Relaxed structures: amorphous SiO2/HfO2 with an oxide layer of 75% Ta and 25% Nd

Each slab has the added oxide between SiO2 below and HfO2 above. Learned potentials melted, quenched and relaxed it. DFT then relaxed only its middle, for up to 12 steps.

A slab (Hf24Nd2O114Si24Ta6), relaxed in r2SCAN:
170
Lattice="10.5 0 0 0 10.5 0 0 0 29" pbc="T T F"
O 1.223 1.496 5.038
O 0.797 4.043 5.031
O 8.543 4.627 5.007
O 10.306 6.548 5.029
O 3.434 2.932 5.322
O 5.775 4.204 5.268
O 0.224 9.252 5.367
Si 10.056 5 5.511
Si 1.808 2.898 5.647
Si 1.114 0.074 5.819
Si 7.151 4.893 5.831
O 6.842 6.506 5.863
O 2.092 7.518 5.859
Si 0.482 7.724 5.911
O 2.669 10.062 5.873
Si 4.738 3.371 6.225
O 4.549 8.046 6.169
Si 3.081 8.616 6.507
Si 5.918 7.465 6.8
O 5.706 2.26 6.995
O 10.038 4.964 7.143
O 0.391 0.531 7.188
O 1.788 3.089 7.285
O 7.397 4.171 7.278
O 6.677 8.809 7.282
O 8.363 1.619 7.373
O 4.088 4.281 7.421
O 0.072 7.45 7.487
Si 7.131 2.637 7.762
Si 9.507 0.617 7.995
O 1.87 5.605 8.147
O 5.611 6.534 8.092
O 2.691 8.867 8.072
O 8.942 9.605 8.1
Si 2.647 4.184 8.157
Si 0.286 5.98 8.167
Si 7.537 9.067 8.628
O 7.736 7.572 9.244
O 6.85 2.544 9.324
Si 6.54 6.496 9.468
O 9.947 0.905 9.569
O 2.832 3.791 9.712
O 10.413 6.144 9.733
Si 2.753 9.04 9.67
O 6.778 9.975 9.737
O 7.174 5.074 9.788
O 4.248 9.384 10.13
O 1.777 10.274 10.119
O 2.094 7.7 10.323
O 10.18 8.712 10.281
Si 7.371 3.619 10.418
O 8.983 3.349 10.48
Si 0.21 10.199 10.48
Si 0.524 7.359 10.646
O 5.778 6.907 10.838
Si 5.553 10.056 10.842
Si 2.453 3.737 11.294
O 5.363 1 11.435
O 1.214 2.638 11.352
Ta 9.973 2.179 11.569
O 6.717 3.341 11.822
O 10.241 0.307 11.901
O 1.755 5.047 11.916
O 3.656 3.2 12.172
O 0.328 7.145 12.216
O 5.877 9.126 12.171
Si 6.183 7.512 12.29
O 7.704 7.352 12.813
Hf 5.314 2.419 12.875
O 9.33 2.662 13.19
Ta 0.678 5.72 13.442
O 5.14 7.026 13.418
O 3.149 0.314 13.694
O 9.363 5.669 13.891
O 5.821 3.978 14.156
O 1.033 3.856 14.307
Si 8.335 6.926 14.306
O 5.905 1.163 14.429
O 3.438 4.951 14.392
Nd 4.588 9.305 14.565
O 1.36 6.66 14.831
Ta 5.311 5.561 14.889
Si 2.454 0.853 15.048
O 0.863 1.132 15.116
Hf 9.925 2.457 15.102
Si 2.504 3.859 15.091
O 7.065 6.307 15.09
O 9.044 8.053 15.175
O 3.107 2.38 15.281
O 8.574 1 15.568
O 3.947 7.267 15.682
Ta 6.795 1.082 16.122
O 2.892 10.234 16.147
O 5.946 9.863 16.329
O 9.337 3.755 16.387
O 2.167 4.571 16.509
Ta 2.429 6.652 16.526
O 5.312 5.071 16.715
O 6.532 2.684 17.038
O 1.439 8.07 17.227
Nd 9.368 9.124 17.2
O 7.545 0.316 17.978
O 7.379 8.066 17.955
O 0.66 0.091 18.123
O 3.338 6.009 18.096
O 0.714 2.958 18.211
O 0.624 5.611 18.21
O 4.174 8.408 18.188
Hf 2.527 9.704 18.244
O 4.233 0.462 18.265
Ta 5.908 4.152 18.288
Hf 9.569 4.255 18.288
O 7.647 5.135 18.284
O 4.109 3.36 18.374
Hf 5.896 9.389 18.47
Hf 2.28 4.186 18.65
O 9.489 7.909 19.277
O 9.127 2.697 19.474
Hf 7.665 6.832 19.544
Hf 0.588 1.434 19.63
Hf 4.161 1.729 19.747
O 6.131 2.706 19.659
Hf 4.035 7.016 19.728
Hf 7.713 1.331 19.751
O 5.609 5.4 19.834
Hf 0.607 6.89 19.785
O 2.235 8.097 19.776
O 2.351 2.687 20.037
O 5.916 7.927 19.987
O 2.39 0.23 20.091
O 5.942 0.15 20.171
O 9.385 0.244 20.218
O 9.391 5.494 20.169
O 2.337 5.479 20.252
O 0.605 1.348 21.818
O 4.111 1.345 21.813
O 7.616 1.345 21.813
O 0.615 6.6 21.827
O 4.121 6.599 21.818
O 7.615 6.598 21.822
O 0.612 4.074 22.016
O 4.115 4.071 22.004
O 7.614 4.07 22.013
O 0.61 9.32 22.019
O 4.111 9.319 22.012
O 7.615 9.317 22.014
Hf 2.365 5.19 22.302
Hf 5.865 5.189 22.301
Hf 9.362 5.189 22.308
Hf 2.361 10.437 22.301
Hf 5.863 10.433 22.295
Hf 9.361 10.437 22.302
Hf 0.611 2.602 23.402
Hf 4.113 2.602 23.395
Hf 7.612 2.597 23.399
Hf 7.613 7.85 23.409
Hf 0.612 7.853 23.412
Hf 4.114 7.851 23.405
O 2.361 1.31 23.769
O 5.864 1.306 23.764
O 9.359 1.306 23.775
O 2.366 3.75 23.824
O 5.86 3.747 23.825
O 9.36 3.749 23.832
O 2.371 6.558 23.777
O 5.864 6.555 23.778
O 9.362 6.557 23.784
O 2.362 9.001 23.832
O 5.862 8.999 23.828
O 9.36 9.001 23.836

A slab (Hf24Nd2O114Si24Ta6), relaxed in r2SCAN:
170
Lattice="10.5 0 0 0 10.5 0 0 0 30" pbc="T T F"
O 5.078 5.465 5.428
O 4.267 8.167 5.375
O 4.216 2.88 5.503
O 3.462 0.288 5.618
O 9.48 2.924 5.815
O 1.594 2.156 5.897
O 6.843 3.628 5.867
O 1.657 8.867 6.014
Si 5.261 3.991 6.128
Si 5.203 6.975 6.054
Si 3.259 9.254 6.125
Si 3.172 1.799 6.174
O 6.788 7.422 6.156
O 10.28 0.239 6.25
O 8.656 5.58 6.338
Si 0.085 1.847 6.446
Si 8.335 3.964 6.442
O 9.494 8.159 6.386
Si 0.212 9.227 6.737
Si 8.275 7.118 6.818
O 4.516 6.729 7.494
O 4.916 3.97 7.74
O 3.715 9.208 7.696
O 3.427 1.845 7.785
O 0.013 2.103 8.048
O 8.313 3.641 8.022
O 8.092 7.309 8.438
O 0.502 9.185 8.356
Si 3.869 7.798 8.493
Si 4.4 2.756 8.714
Si 9.313 2.744 8.916
O 2.362 7.375 8.921
O 5.733 1.923 9.109
Si 1.06 8.168 9.468
O 8.383 1.668 9.7
O 10.152 3.833 9.768
O 10.345 7.159 9.828
O 4.771 7.744 9.858
Si 8.717 7.159 9.95
O 3.595 3.237 10.057
Si 6.877 2.023 10.233
O 8.228 5.79 10.653
O 1.53 9.05 10.745
O 6.979 3.517 10.841
O 8.284 8.372 10.955
O 6.351 0.941 11.299
Si 0.231 3.923 11.264
O 3.41 1.027 11.386
Si 2.91 2.561 11.373
O 1.296 2.694 11.42
Si 4.475 7.576 11.445
Si 7.961 4.534 11.641
O 1.005 5.286 11.604
O 3.21 6.619 11.689
O 4.274 9.074 11.973
O 9.354 3.836 12.117
Si 1.077 9.131 12.307
O 10.075 9.719 12.349
O 5.665 6.977 12.382
Si 8.651 8.897 12.466
Si 3.668 10.426 12.535
Si 1.892 6.241 12.567
O 3.408 3.171 12.807
Si 6.523 0.726 12.876
O 1.126 7.627 12.897
O 7.19 4.963 12.982
O 7.391 9.861 13.021
O 2.169 10.084 13.112
O 7.323 2.002 13.441
O 4.949 0.471 13.515
Si 6.077 5.96 13.565
O 8.73 7.889 13.676
O 2.278 5.445 13.898
O 4.902 5.076 14.259
Ta 3.366 3.922 14.521
O 9.391 0.508 14.832
O 9.392 3.604 14.818
O 6.767 6.594 14.913
Ta 8.28 1.963 15.152
O 4.384 2.627 15.41
Nd 7.725 8.914 15.45
O 6.842 0.638 15.566
O 1.705 3.36 15.559
O 1.622 8.482 15.839
O 3.029 0.407 15.915
Ta 4.824 0.729 16.009
O 6.992 3.288 16.023
O 0.573 5.784 16.025
Nd 0.706 0.081 16.244
Ta 7.117 5.115 16.21
Ta 0.056 4.005 16.26
O 5.144 9.319 16.591
O 9.562 2.2 16.85
O 8.805 5.374 16.928
O 9.407 9.109 16.913
Ta 1.618 7.084 16.969
O 3.153 5.986 17.071
O 5.971 5.667 17.439
O 5.12 1.113 17.793
O 0.187 4.021 18.312
O 0.24 7.155 18.447
Hf 4.243 9.227 18.423
O 2.488 8.125 18.48
O 0.233 0.349 18.568
O 8.164 0.425 18.769
O 5.346 3.726 18.791
O 2.857 3.769 18.767
Hf 4.281 5.461 18.774
O 8.068 7.422 18.819
O 2.978 0.388 18.874
Hf 9.394 2.126 18.945
O 8.194 3.846 18.917
Hf 9.314 9.169 18.906
Hf 9.277 5.661 19.049
O 4.953 7.417 18.956
Hf 4.074 2.184 19.193
O 5.609 9.511 19.885
Hf 1.476 3.955 20.215
Hf 6.594 7.427 20.233
Hf 1.528 0.303 20.254
O 0.367 2.215 20.295
Hf 6.723 3.864 20.295
Hf 1.557 7.468 20.254
Hf 6.898 0.435 20.354
O 0.287 5.613 20.438
O 5.632 5.599 20.431
O 0.261 9.066 20.356
O 5.595 1.997 20.516
O 2.86 5.753 20.489
O 8.165 2.13 20.742
O 8.078 5.686 20.722
O 8.034 9.155 20.736
O 2.807 2.144 20.794
O 2.784 9.117 20.799
O 1.68 0.404 22.389
O 6.93 0.401 22.39
O 1.68 3.902 22.391
O 6.928 3.903 22.391
O 1.68 7.403 22.389
O 6.93 7.399 22.389
O 4.208 0.403 22.59
O 9.46 0.4 22.589
O 4.208 3.906 22.59
O 9.458 3.897 22.59
O 4.209 7.404 22.588
O 9.459 7.401 22.587
Hf 8.347 2.149 22.875
Hf 3.097 2.154 22.874
Hf 8.348 5.65 22.874
Hf 3.097 5.655 22.875
Hf 3.097 9.152 22.874
Hf 8.348 9.151 22.874
Hf 0.436 0.399 23.977
Hf 5.683 0.401 23.977
Hf 0.434 3.898 23.977
Hf 5.683 3.903 23.978
Hf 0.433 7.399 23.976
Hf 5.685 7.401 23.976
O 1.731 2.15 24.347
O 6.978 2.151 24.346
O 1.731 5.653 24.348
O 6.982 5.654 24.349
O 1.731 9.151 24.347
O 6.98 9.154 24.346
O 9.79 2.148 24.402
O 4.537 2.155 24.402
O 9.791 5.649 24.399
O 4.54 5.655 24.401
O 9.79 9.149 24.401
O 4.539 9.152 24.401

A slab (Hf24Nd2O114Si24Ta6), relaxed in r2SCAN:
170
Lattice="10.5 0 0 0 10.5 0 0 0 30" pbc="T T F"
O 6.141 0.869 5.398
O 4.824 8.987 5.519
O 6.362 3.542 5.625
O 5.346 5.989 5.576
O 8.602 1.873 5.685
O 3.577 0.885 6.018
Si 7.016 2.098 6.025
Si 4.957 0.007 6.126
O 10.083 3.88 6.148
O 0.947 1.643 6.159
O 9.335 6.486 6.209
Si 5.143 7.518 6.186
O 1.465 5.712 6.252
Si 9.977 2.309 6.494
Si 5.979 4.816 6.554
Si 10.425 5.354 6.704
O 6.708 7.78 6.666
Si 2.174 0.802 6.839
O 1.809 9.721 6.811
O 3.753 7.246 7.049
Si 7.979 6.825 7.084
O 7.331 5.355 7.274
Si 2.366 6.455 7.403
O 6.782 2.084 7.638
O 5.356 10.391 7.724
O 5.014 4.557 7.835
O 1.222 7.476 7.948
O 9.706 1.882 8.04
Si 1.21 9.049 8.158
O 10.347 5.186 8.32
O 2.41 1.189 8.435
O 8.545 7.534 8.404
O 10.334 9.829 8.433
Si 6.513 0.741 8.495
O 2.702 5.34 8.53
O 7.905 10.429 8.513
Si 9.359 0.531 8.874
Si 4.13 4.897 9.151
O 1.989 9.289 9.507
O 6.383 8.835 9.713
Si 0.054 4.463 9.804
Si 7.794 8.011 9.75
Si 2.7 0.216 9.867
O 6.117 1.415 9.933
O 1.313 3.336 9.991
O 4.934 6.035 9.965
O 4.089 9.852 10.134
O 3.887 3.817 10.276
O 9.403 1.011 10.403
O 9.213 3.928 10.491
O 7.395 6.673 10.576
O 8.831 8.875 10.622
O 0.616 5.676 10.767
O 3.656 1.563 10.89
Si 2.642 2.992 10.876
Si 5.305 9.169 10.899
O 1.512 0.722 10.963
Si 5.908 6.434 11.178
Si 5.33 1.359 11.357
Si 0.029 0.9 11.543
O 5.231 7.802 11.764
O 5.724 10.366 11.912
O 0.162 7.847 12.136
Si 9.4 8.831 12.119
Si 0.209 6.253 12.19
O 10.436 2.259 12.396
O 2.405 3.31 12.445
O 6.224 5.417 12.411
Nd 8.345 3.453 12.519
O 5.832 2.343 12.56
O 9.99 10.256 12.554
O 9.254 5.72 12.773
O 8.253 8.274 13.121
O 1.283 5.909 13.339
O 3.752 6.016 13.841
Ta 1.236 2.77 13.875
O 2.564 8.363 13.855
Si 2.389 6.813 14.14
O 4.458 0.472 14.196
O 1.682 1.061 14.214
Ta 8.095 6.656 14.15
Hf 5.433 5.255 14.303
O 10.065 3.427 14.512
O 7.593 4.794 14.583
Ta 5.704 1.729 14.723
O 7.573 1.863 14.716
O 6.364 7.09 14.839
O 4.939 3.439 15.029
Hf 2.892 9.974 15.049
O 2.119 3.664 15.414
O 9.268 7.163 15.454
O 1.959 6.548 15.728
O 0.978 9.207 15.731
O 4.516 8.953 16.012
Nd 8.782 3.224 16.376
O 5.024 5.559 16.351
Ta 10.054 8.549 16.549
O 5.423 1.565 16.637
O 2.577 0.494 16.715
Ta 1.752 4.943 16.701
Ta 5.292 7.45 16.77
O 8.975 10.008 16.969
Hf 4.963 3.685 17.288
O 0.087 4.553 17.313
O 6.898 3.778 17.577
O 6.862 7.61 17.773
O 3.09 4.602 17.937
O 0.035 7.482 17.976
O 3.993 7.351 18.094
O 10.496 1.98 18.201
O 3.675 2.214 18.403
Hf 1.91 0.842 18.47
O 7.269 1.387 18.502
Hf 5.206 0.68 18.673
Hf 9.077 0.489 18.805
O 0.509 9.972 19.008
O 3.376 10.162 19.238
O 5.234 4.103 19.394
O 5.746 9.429 19.422
O 8.743 4.217 19.6
Hf 7.089 3.137 19.7
Hf 7.145 7.967 19.8
Hf 3.794 8.276 19.837
O 8.659 9.375 19.823
Hf 10.482 3.356 19.856
Hf 0.018 8.163 19.869
Hf 3.284 3.547 19.95
O 1.583 4.529 20.025
O 5.46 1.704 20.335
O 1.864 1.968 20.278
O 8.898 6.975 20.34
O 1.921 7.514 20.271
O 8.984 1.798 20.387
O 5.394 7.067 20.395
O 0.127 3.047 21.982
O 3.62 3.049 21.98
O 7.128 3.046 21.979
O 0.125 8.296 21.977
O 3.62 8.299 21.977
O 7.128 8.297 21.974
O 0.13 0.52 22.171
O 3.628 0.524 22.171
O 7.129 0.522 22.172
O 0.131 5.769 22.172
O 3.628 5.773 22.172
O 7.13 5.771 22.166
Hf 1.878 1.641 22.464
Hf 5.38 1.639 22.463
Hf 8.88 1.638 22.464
Hf 1.878 6.89 22.463
Hf 5.38 6.888 22.458
Hf 8.881 6.888 22.459
Hf 0.13 4.303 23.566
Hf 3.628 4.306 23.563
Hf 7.13 4.305 23.559
Hf 0.129 9.552 23.561
Hf 3.628 9.555 23.561
Hf 7.129 9.551 23.559
O 1.878 3.013 23.936
O 5.378 3.014 23.931
O 8.879 3.011 23.934
O 1.876 8.263 23.932
O 5.379 8.262 23.926
O 8.878 8.26 23.929
O 1.88 0.205 23.99
O 5.379 0.203 23.989
O 8.88 0.201 23.991
O 1.881 5.456 23.993
O 5.382 5.454 23.986
O 8.878 5.454 23.988

A slab (Hf24Nd2O114Si24Ta6), relaxed in r2SCAN:
170
Lattice="10.5 0 0 0 10.5 0 0 0 29" pbc="T T F"
O 1.266 4.502 5.007
O 0.423 7.21 5.116
O 9.204 5.132 5.184
O 2.024 1.841 5.333
O 6.231 4.824 5.372
O 7.524 7.031 5.441
O 1.295 9.807 5.401
O 6.347 9.361 5.522
Si 0.225 5.643 5.572
O 9.134 9.117 5.556
O 3.734 3.728 5.716
Si 2.143 3.384 5.836
Si 7.704 5.474 5.779
Si 0.193 8.676 5.841
O 3.873 10.435 5.924
Si 7.675 8.526 6.003
Si 2.305 0.413 6.066
Si 4.957 4.532 6.401
Si 5.14 9.681 6.598
O 4.251 5.845 7.039
O 0.579 5.734 7.166
O 7.866 5.01 7.327
O 4.654 8.32 7.337
O 1.551 3.405 7.378
O 0.396 8.59 7.432
O 2.048 0.667 7.65
O 5.615 3.677 7.618
O 7.579 8.41 7.628
O 5.914 10.472 7.799
O 7.849 2.363 8.067
Si 7.139 3.821 8.147
Si 4.088 7.032 8.127
Si 1.022 4.642 8.29
O 2.556 7.418 8.477
Si 7.001 9.549 8.622
Si 1.189 8.236 8.78
O 8.317 10.442 8.901
O 10.392 1.431 8.97
Si 1.331 0.673 9.103
Si 8.757 1.46 9.116
O 10.276 4.652 9.35
O 2.319 4.864 9.263
O 4.958 6.649 9.403
O 1.301 9.622 9.591
O 6.906 4.283 9.669
O 0.306 7.249 9.694
O 6.434 9.109 10.07
O 2.199 1.371 10.29
Si 9.989 6.002 10.254
O 8.409 6.332 10.252
O 4.039 3.152 10.498
O 4.573 0.326 10.632
O 8.368 1.941 10.588
Si 2.896 4.351 10.699
Si 7.374 5.244 10.854
Si 3.662 1.619 10.973
Si 4.771 6.667 11.011
Si 5.41 9.556 11.274
O 3.589 5.647 11.408
O 4.494 8.188 11.475
O 6.142 6 11.598
O 1.769 3.774 11.659
O 10.399 5.771 11.801
O 8.171 4.272 11.877
Si 8.197 2.64 12.024
O 6.631 2.385 12.495
O 3.762 1.771 12.623
O 5.999 9.923 12.713
O 9.394 2.196 12.974
Si 9.795 6.041 13.263
O 8.232 6.511 13.307
Nd 0.951 2.888 13.423
Ta 5.15 2.857 13.564
O 0.178 7.278 13.844
O 9.965 4.75 14.248
O 3.494 3.684 14.338
O 6.146 4.465 14.331
O 2.263 5.953 14.447
O 5.415 7.366 14.588
Ta 6.907 6.365 14.666
Nd 5.924 9.745 14.927
O 5.61 1.971 15.068
O 2.528 8.919 15.246
Ta 1.306 7.408 15.339
O 7.722 8.074 15.395
O 7.896 0.132 15.781
O 1.218 3.606 15.77
Ta 2.788 4.718 15.756
O 0.033 8.869 15.782
O 8.268 3.111 16.068
Hf 9.814 4.231 16.282
O 4.03 0.214 16.354
O 1.341 0.705 16.385
Hf 6.411 3.559 16.351
O 7.522 5.613 16.35
Ta 8.847 9.229 16.433
Si 2.534 10.091 16.369
O 4.594 4.747 16.503
O 0.279 6.226 16.547
O 2.679 6.497 16.863
O 5.82 2.207 17.802
O 10.262 2.56 17.756
O 8.558 7.985 17.926
O 2.363 9.43 17.87
O 6.039 9.831 18.049
O 2.564 4.333 18.104
O 9.773 10.216 18.066
Hf 4.63 0.703 18.307
Ta 0.724 1.021 18.264
O 6.316 4.589 18.27
O 9.565 5.004 18.26
Hf 4.362 5.703 18.334
O 2.641 1.484 18.483
Hf 1.182 5.973 18.478
Hf 7.729 6.125 18.6
O 5.809 7.077 18.623
O 2.981 6.872 19.316
O 0.567 7.609 19.41
O 8.015 2.277 19.679
Hf 6.269 3.168 19.735
Hf 9.604 3.429 19.694
Hf 2.406 8.726 19.721
Hf 6.277 8.778 19.695
Hf 9.438 8.871 19.675
Hf 2.705 3.11 19.774
O 0.785 2.182 19.95
O 4.531 2.045 19.991
O 4.304 9.716 20.028
O 4.355 4.631 20.077
O 0.929 4.765 20.134
O 7.91 7.443 20.138
O 0.829 10.077 20.098
O 7.884 4.777 20.204
O 7.828 10.01 20.212
O 2.608 3.592 21.819
O 6.112 3.583 21.822
O 9.608 3.587 21.819
O 2.603 8.838 21.819
O 6.109 8.834 21.824
O 9.6 8.837 21.822
O 2.608 0.862 22.02
O 6.109 0.859 22.027
O 9.606 0.863 22.023
O 2.606 6.114 22.005
O 6.105 6.108 22.012
O 9.603 6.112 22.009
Hf 0.855 4.997 22.297
Hf 4.354 4.995 22.302
Hf 7.855 4.993 22.302
Hf 0.855 10.248 22.308
Hf 4.356 10.248 22.315
Hf 7.857 10.245 22.316
Hf 2.609 2.334 23.405
Hf 6.11 2.33 23.409
Hf 9.61 2.333 23.407
Hf 2.605 7.578 23.398
Hf 6.106 7.575 23.403
Hf 9.604 7.576 23.401
O 0.859 1.182 23.836
O 4.358 1.182 23.841
O 7.86 1.18 23.843
O 0.857 3.623 23.77
O 4.356 3.621 23.774
O 7.86 3.62 23.777
O 0.856 6.427 23.825
O 4.353 6.426 23.828
O 7.855 6.424 23.829
O 0.851 8.867 23.773
O 4.351 8.866 23.777
O 7.854 8.864 23.782

A slab (Hf24Nd2O114Si24Ta6), relaxed in r2SCAN:
170
Lattice="10.5 0 0 0 10.5 0 0 0 30" pbc="T T F"
O 4.432 2.27 5.361
O 1.666 3.479 5.477
O 6.175 0.134 5.646
O 9.395 3.806 5.705
O 7.003 2.709 5.778
O 8.606 9.774 6.029
Si 5.783 1.675 6.088
Si 3.135 2.977 6.093
O 7.207 5.324 6.321
O 6.801 7.912 6.302
Si 0.353 3.848 6.429
Si 7.929 3.869 6.431
O 0.163 8.031 6.352
Si 7.053 9.508 6.472
O 0.58 0.2 6.586
O 3.737 4.37 6.659
O 2.503 6.864 6.805
Si 10.016 9.482 6.769
O 0.433 5.36 7.045
O 2.725 1.775 7.099
Si 6.63 6.561 7.207
Si 0.928 6.899 7.258
Si 3.577 5.791 7.404
O 5.041 6.431 7.496
Si 1.262 1.297 7.589
O 0.365 2.667 7.575
O 5.627 1.62 7.722
O 8.175 3.65 8.018
O 6.676 9.743 8.045
O 9.646 9.429 8.337
O 7.392 6.573 8.652
Si 6.426 0.661 8.78
O 2.892 5.455 8.836
O 0.65 7.372 8.814
O 1.536 0.612 9.017
O 7.923 1.244 9.042
Si 8.215 2.778 9.373
Si 10.269 8.545 9.546
O 9.653 2.896 10.115
Si 8.171 6.587 10.082
O 5.603 0.506 10.154
O 9.297 5.414 10.332
O 8.988 7.946 10.305
Si 3.167 5.16 10.393
Si 1.675 0.116 10.512
O 7.127 3.202 10.53
O 2.802 3.583 10.633
O 4.733 5.442 10.644
O 0.615 9.397 10.641
O 3.178 10.094 10.692
Si 9.723 4.112 11.177
O 7.074 6.471 11.231
Si 4.597 0.033 11.326
O 2.291 6.075 11.392
O 1.414 1.405 11.453
Si 1.908 2.9 11.793
Si 5.764 5.779 11.833
O 0.62 3.919 11.992
O 5.157 9.221 12.065
Si 7.172 3.258 12.183
O 4.33 1.188 12.417
O 8.71 3.877 12.441
O 6.15 4.43 12.611
Si 1.924 6.754 12.838
O 5.14 6.763 12.927
O 0.399 7.106 13.047
O 2.882 8.086 12.985
O 6.953 1.993 13.1
O 2.663 2.943 13.212
Si 4.485 8.233 13.152
Si 3.776 1.888 13.775
O 2.343 5.722 14.065
O 0.741 1.591 14.218
O 4.838 2.833 14.519
Nd 10.23 3.586 14.505
O 7.753 8.016 14.547
O 4.906 8.62 14.655
O 3.262 0.784 14.889
Nd 9.991 8.019 14.937
Ta 6.571 2.262 15.167
O 8.282 2.952 15.186
Ta 6.271 7.494 15.517
O 4.915 6.023 15.605
O 6.049 0.527 15.741
O 10.126 5.475 15.765
Ta 3.12 5.707 15.817
Ta 1.21 1.023 15.88
O 0.486 9.856 15.869
O 7.356 5.87 16.106
O 0.115 2.289 16.702
O 2.77 4.148 16.728
Ta 4.359 0.389 16.75
O 6.21 3.014 16.828
O 2.522 7.098 16.804
Ta 8.843 5.73 17.113
O 9.541 7.534 17.148
O 6.321 8.332 17.112
O 2.826 1.483 17.166
O 3.787 9.335 17.419
O 8.442 4.207 18.319
O 5.1 1.056 18.416
Hf 2.567 3.154 18.541
O 0.845 4.198 18.613
O 1.074 9.304 18.714
O 8.127 1.625 18.794
Hf 6.376 2.823 18.817
O 8.052 6.646 18.832
Hf 2.711 7.942 18.796
O 4.528 3.756 18.856
O 1.012 6.808 18.904
O 4.624 6.896 18.877
O 8.142 9.223 18.939
O 1.114 1.669 19.017
Hf 9.887 2.755 19.037
Hf 6.461 7.987 19.135
Hf 9.912 8.185 19.148
O 3.096 9.532 20.13
O 6.46 4.3 20.243
Hf 1.24 0.16 20.291
Hf 8.12 0.231 20.297
O 2.728 4.321 20.324
Hf 1.037 5.426 20.327
Hf 4.539 5.377 20.26
O 6.12 9.536 20.332
Hf 4.588 0.374 20.371
Hf 8.139 5.366 20.404
O 9.794 4.215 20.565
O 9.935 9.637 20.6
O 6.32 1.615 20.712
O 2.829 6.812 20.713
O 2.945 1.541 20.763
O 9.771 1.592 20.762
O 6.4 6.771 20.806
O 9.783 6.842 20.779
O 1.1 0.413 22.426
O 4.601 0.417 22.426
O 8.108 0.412 22.427
O 1.099 5.662 22.427
O 4.598 5.665 22.425
O 8.107 5.664 22.427
O 1.099 2.941 22.622
O 4.596 2.944 22.619
O 8.097 2.941 22.624
O 1.096 8.191 22.626
O 4.596 8.192 22.622
O 8.093 8.19 22.625
Hf 2.847 1.829 22.91
Hf 6.346 1.831 22.911
Hf 9.848 1.828 22.91
Hf 2.845 7.08 22.911
Hf 6.344 7.079 22.913
Hf 9.845 7.078 22.913
Hf 1.099 4.414 24.011
Hf 4.597 4.415 24.01
Hf 8.1 4.415 24.011
Hf 1.097 9.665 24.012
Hf 4.597 9.666 24.011
Hf 8.097 9.664 24.012
O 2.846 0.46 24.382
O 6.349 0.459 24.381
O 9.849 0.458 24.384
O 2.849 3.269 24.436
O 6.345 3.27 24.435
O 9.848 3.268 24.434
O 2.847 5.71 24.384
O 6.348 5.709 24.381
O 9.849 5.709 24.386
O 2.847 8.52 24.437
O 6.343 8.518 24.439
O 9.844 8.518 24.436
